Relaxed structures: NbVO5

In NbVO5, one O atom in 20 (site 4 of 4) was replaced by P or S. All runs used one cell of 28 atoms, in which the atoms and the lattice relaxed.

NbVO5 (Pnma), relaxed in HSE06:
{"group": "Pnma", "cell": {"a": 11.856, "b": 5.533, "c": 6.954}, "sites": [["Nb", "4c", 0.0593, 0.25, 0.1554], ["O", "4a", 0, 0, 0], ["O", "4c", 0.0748, 0.75, 0.675], ["O", "4c", 0.2049, 0.25, 0.0306], ["O", "8d", 0.1244, 0.5027, 0.3423], ["V", "4c", 0.1537, 0.75, 0.4704]]}

NbVO5 (Pnma), relaxed in r2SCAN+D3(BJ):
{"group": "Pnma", "cell": {"a": 11.884, "b": 5.548, "c": 6.962}, "sites": [["Nb", "4c", 0.0587, 0.25, 0.1568], ["O", "4a", 0, 0, 0], ["O", "4c", 0.0781, 0.75, 0.6792], ["O", "4c", 0.204, 0.25, 0.0267], ["O", "8d", 0.1234, 0.5005, 0.3433], ["V", "4c", 0.1543, 0.75, 0.4709]]}

P substituting for O (site 4 of 4) in NbVO5 (Pnma), 1 in 20, spin-polarized, relaxed in HSE06:
28
Lattice="0.0727 5.559 0.0563 0.0365 0.0715 6.9651 11.8925 0.1557 0.0609" pbc="T T T"
O 11.919 2.882 0.102
O 2.45 1.454 0.225
V 7.787 4.418 0.283
O 7.424 0.281 1.025
Nb 0.697 1.265 0.988
O 7.351 3.101 1.233
O 5.046 1.597 1.279
O 1.45 4.999 2.032
O 11.115 1.525 2.363
Nb 6.658 1.67 2.447
P 2.042 1.958 3.135
O 8.431 1.631 3.234
O 6.057 0.134 3.442
V 1.958 4.203 3.382
O 5.938 2.911 3.62
V 10.083 1.535 3.732
O 3.624 4.529 3.792
Nb 5.332 4.461 4.633
O 10.362 5.681 4.644
O 10.477 2.846 4.695
O 0.861 4.265 4.678
O 6.934 4.404 5.809
O 4.613 0.326 5.869
O 4.492 3.063 5.977
Nb 11.197 4.321 5.954
V 4.183 1.657 6.797
O 9.507 4.35 6.86
O 11.926 5.699 6.985

P substituting for O (site 4 of 4) in NbVO5 (Pnma), 1 in 20, spin-polarized, relaxed in PBEsol:
28
Lattice="0.0818 5.5606 0.0549 0.0371 0.0697 6.9865 11.9102 0.1749 0.0618" pbc="T T T"
O 11.947 2.904 0.129
O 2.459 1.461 0.225
V 7.802 4.451 0.284
O 7.432 0.359 1.006
Nb 0.705 1.243 1.009
O 5.039 1.618 1.292
O 7.341 3.157 1.263
O 1.449 4.993 2.01
O 11.165 1.549 2.399
Nb 6.667 1.655 2.439
P 2.098 1.938 3.118
O 8.453 1.65 3.234
O 6.077 0.139 3.437
V 1.968 4.177 3.373
O 5.936 2.915 3.643
V 10.098 1.532 3.757
O 3.629 4.541 3.787
O 0.867 4.212 4.689
Nb 5.344 4.447 4.651
O 10.371 5.65 4.652
O 10.488 2.838 4.759
O 6.961 4.413 5.812
O 4.637 0.371 5.856
O 4.489 3.136 6.006
Nb 11.222 4.316 5.97
V 4.19 1.689 6.81
O 9.529 4.364 6.907
O 11.955 5.729 6.989

P substituting for O (site 4 of 4) in NbVO5 (Pnma), 1 in 20, spin-polarized, relaxed in r2SCAN:
28
Lattice="0.0755 5.5484 0.0625 0.0403 0.0793 6.9535 11.9036 0.1612 0.0674" pbc="T T T"
O 0.086 2.769 0.117
O 2.456 1.409 0.193
V 7.797 4.465 0.29
O 7.466 0.42 0.938
Nb 0.715 1.216 1.009
O 5.019 1.592 1.294
O 7.266 3.225 1.311
O 1.438 4.941 1.974
O 11.139 1.493 2.392
Nb 6.66 1.666 2.433
O 8.442 1.673 3.234
P 2.086 1.926 3.176
V 1.968 4.175 3.368
O 6.196 5.616 3.419
O 5.89 2.839 3.683
V 10.084 1.489 3.754
O 3.634 4.551 3.756
Nb 5.35 4.45 4.622
O 10.298 5.575 4.623
O 0.869 4.268 4.677
O 10.528 2.766 4.78
O 4.694 0.431 5.778
O 6.985 4.401 5.774
O 4.463 3.183 6.03
Nb 11.214 4.277 5.971
V 4.191 1.702 6.772
O 9.528 4.306 6.926
O 11.887 5.771 6.937

P substituting for O (site 4 of 4) in NbVO5 (Pnma), 1 in 20, spin-polarized, relaxed in r2SCAN+D3(BJ):
28
Lattice="0.0837 5.4964 0.0727 0.0559 0.0918 6.9019 11.8256 0.1781 0.0941" pbc="T T T"
O 2.432 1.357 0.137
O 0.142 2.793 0.197
V 7.752 4.482 0.318
O 7.433 0.528 0.876
Nb 0.717 1.066 0.989
O 4.946 1.593 1.327
O 7.14 3.31 1.373
O 1.439 4.87 1.902
O 11.092 1.437 2.412
Nb 6.608 1.691 2.43
O 8.399 1.705 3.216
P 2.146 1.934 3.191
V 1.986 4.136 3.363
O 6.216 5.535 3.361
O 5.829 2.786 3.734
O 3.634 4.567 3.744
V 10.016 1.435 3.756
O 0.877 4.234 4.646
Nb 5.348 4.45 4.615
O 10.165 5.461 4.591
O 10.5 2.684 4.836
O 4.758 0.531 5.709
O 7.006 4.376 5.733
Nb 11.154 4.155 5.992
O 4.423 3.263 6.06
O 11.678 0.342 6.737
V 4.175 1.745 6.733
O 9.499 4.261 6.985

S substituting for O (site 4 of 4) in NbVO5 (Pnma), 1 in 20, relaxed in HSE06:
28
Lattice="0.0715 5.5425 0.082 0.0347 0.1031 6.9905 11.7924 0.1532 0.0594" pbc="T T T"
O 0.085 2.786 0.132
O 2.406 1.334 0.168
V 7.743 4.429 0.314
O 7.388 0.322 1.008
Nb 0.67 1.117 0.99
O 4.997 1.593 1.28
O 7.292 3.137 1.293
O 1.392 5.05 2.122
O 10.985 1.492 2.351
Nb 6.564 1.68 2.444
S 2.082 2.139 3.067
O 8.35 1.64 3.268
V 1.957 4.178 3.45
O 6.093 5.659 3.511
V 9.991 1.5 3.737
O 5.846 2.897 3.652
O 3.563 4.628 3.882
O 10.243 5.634 4.633
Nb 5.312 4.452 4.678
O 10.439 2.819 4.765
O 0.9 4.337 4.793
O 4.631 0.379 5.88
O 6.879 4.394 5.855
O 4.397 3.094 6.005
Nb 11.132 4.181 5.966
V 4.125 1.667 6.808
O 11.676 0.283 6.883
O 9.441 4.364 6.913

S substituting for O (site 4 of 4) in NbVO5 (Pnma), 1 in 20, relaxed in PBEsol:
28
Lattice="0.0707 5.5403 0.0742 0.0205 0.0933 6.996 11.8226 0.1514 0.035" pbc="T T T"
O 2.413 1.326 0.154
O 0.106 2.814 0.162
V 7.76 4.427 0.294
O 7.42 0.37 0.981
Nb 0.676 1.193 1.011
O 4.996 1.582 1.264
O 7.286 3.16 1.301
O 1.359 5.023 2.101
O 11.01 1.51 2.346
Nb 6.591 1.628 2.417
S 2.083 2.075 3.038
O 8.368 1.65 3.269
V 1.947 4.148 3.413
O 6.118 5.629 3.475
O 5.835 2.865 3.646
V 10.016 1.499 3.744
O 3.562 4.608 3.821
O 10.264 5.585 4.624
Nb 5.302 4.403 4.662
O 10.467 2.795 4.78
O 0.905 4.29 4.792
O 4.632 0.385 5.83
O 6.888 4.373 5.83
Nb 11.158 4.247 5.948
O 4.376 3.129 5.997
V 4.118 1.663 6.789
O 11.687 0.286 6.878
O 9.45 4.327 6.907

S substituting for O (site 4 of 4) in NbVO5 (Pnma), 1 in 20, relaxed in r2SCAN:
28
Lattice="0.0698 5.5272 0.0818 0.0277 0.1028 6.9743 11.799 0.1492 0.0474" pbc="T T T"
O 2.407 1.286 0.13
O 0.145 2.832 0.199
V 7.749 4.449 0.309
O 7.437 0.43 0.932
Nb 0.672 1.127 0.998
O 4.974 1.575 1.271
O 7.218 3.229 1.353
O 1.352 4.982 2.073
O 10.98 1.471 2.347
Nb 6.567 1.656 2.424
S 2.102 2.073 3.08
O 8.348 1.672 3.28
V 1.954 4.142 3.42
O 6.145 5.566 3.422
V 9.989 1.458 3.746
O 5.787 2.813 3.692
O 3.565 4.633 3.81
O 10.193 5.519 4.598
Nb 5.308 4.423 4.652
O 10.488 2.729 4.815
O 0.912 4.324 4.787
O 4.683 0.462 5.772
O 6.902 4.37 5.815
O 4.342 3.187 6.031
Nb 11.144 4.182 5.962
O 11.627 0.334 6.822
V 4.113 1.692 6.768
O 9.448 4.294 6.941

S substituting for O (site 4 of 4) in NbVO5 (Pnma), 1 in 20, relaxed in r2SCAN+D3(BJ):
28
Lattice="0.0682 5.4879 0.0809 0.0313 0.1016 6.9316 11.7501 0.1454 0.0533" pbc="T T T"
O 2.396 1.254 0.102
O 0.173 2.833 0.228
V 7.72 4.439 0.314
O 7.432 0.485 0.891
Nb 0.672 1.111 0.994
O 4.937 1.557 1.269
O 7.143 3.263 1.382
O 1.342 4.911 2.03
O 10.935 1.442 2.348
Nb 6.537 1.649 2.41
S 2.115 2.025 3.078
O 8.311 1.683 3.275
V 1.952 4.096 3.391
O 6.151 5.49 3.363
V 9.94 1.419 3.742
O 5.736 2.758 3.704
O 3.556 4.611 3.764
Nb 5.292 4.396 4.623
O 10.108 5.421 4.564
O 10.463 2.656 4.832
O 0.911 4.296 4.752
O 4.701 0.507 5.698
O 6.897 4.337 5.77
Nb 11.101 4.142 5.942
O 4.304 3.218 6.028
V 4.097 1.699 6.72
O 11.554 0.355 6.764
O 9.419 4.234 6.945
